Relaxed point defects in Mg2Pt6B (P4/mmm)

Each is one defect in a periodic cell, named by the atoms that it adds and removes. Nearby atoms may have rearranged, and its site needn't be the most stable one. Unless it was free, the lattice is the bulk crystal's, which may come from another functional.

One interstitial O atom (B8Mg16OPt48), relaxed in r2SCAN with the lattice free:
73
Lattice="8.369 0.1536 -7.5569 -0.1537 -8.369 7.557 -16.5117 16.3496 -15.2031" pbc="T T T"
Pt -8.306 14.25 -19.068
Pt -10.376 14.342 -17.259
Mg -8.229 12.231 -17.238
Pt -2.207 8.328 -15.191
B -5.988 10.123 -15.218
Pt -8.164 10.29 -15.186
Pt -10.136 12.324 -15.199
B -10.358 10.17 -15.085
B -14.47 14.155 -15.065
Pt -1.992 6.296 -13.177
Mg -4.114 8.332 -13.214
Pt -6.206 6.178 -13.015
Mg -8.12 8.231 -12.969
Pt -10.185 10.277 -13.017
Mg -12.296 12.627 -13.019
Pt -12.57 10.023 -11.681
Pt -10.609 8.001 -11.594
Pt -14.618 12.045 -11.592
Pt -1.899 4.226 -11.368
Pt 2.253 4.207 -11.345
Pt -4.019 6.376 -11.286
Pt -6.041 8.336 -11.199
Mg -4.25 3.886 -9.911
Pt -6.295 5.952 -9.863
Mg -8.645 8.063 -9.86
Pt -10.412 10.188 -9.865
Mg -12.566 8.095 -9.666
Pt -14.545 10.011 -9.719
Mg 0.172 4.27 -9.552
Pt 2.251 2.2 -9.436
Pt -4.153 5.712 -8.007
B -1.958 2.021 -7.815
B -6.188 6.125 -7.794
Pt 0.059 2.145 -7.739
Pt -4.118 2.208 -7.726
Pt -6.309 3.93 -7.693
Pt -1.922 4.135 -7.745
Pt -8.342 5.902 -7.68
B -10.446 6.059 -7.661
Pt -12.561 6.189 -7.689
O 3.899 0.317 -7.617
B 2.922 1.295 -7.617
Pt -14.811 7.947 -7.597
Pt 6.72 0.154 -7.226
Mg -0.052 -0.048 -5.815
Pt 2.017 1.965 -5.798
Mg 4.057 -0.201 -5.742
Pt -2.072 2.043 -5.712
Mg -4.127 4.073 -5.708
Pt -6.206 6.051 -5.74
Pt -6.183 1.942 -5.604
Mg -8.249 3.995 -5.641
Pt -0.003 -2.045 -3.862
Pt 2.023 -0.064 -3.917
Pt -2.057 0.022 -3.851
Pt 0.009 1.964 -3.888
Pt 4.041 -2.096 -3.825
Pt -4.089 2.04 -3.759
Pt -8.217 2.015 -3.73
Pt -2.052 -2.057 -2.048
Pt 2.02 -2.08 -1.965
Mg -0.01 -0.025 -1.969
Mg 4.111 -4.1 -1.861
Mg -3.951 0.006 -1.934
Pt -6.94 -0.275 -0.607
B -2.356 -1.95 -0.06
Pt 1.918 -4.211 0.062
Pt -0.072 -2.23 0.069
Pt 4.184 -5.582 0.488
Mg -0.208 -4.324 1.875
Pt -2.249 -2.254 1.929
Pt -2.261 -4.303 3.742
Pt -2.142 -6.315 5.62
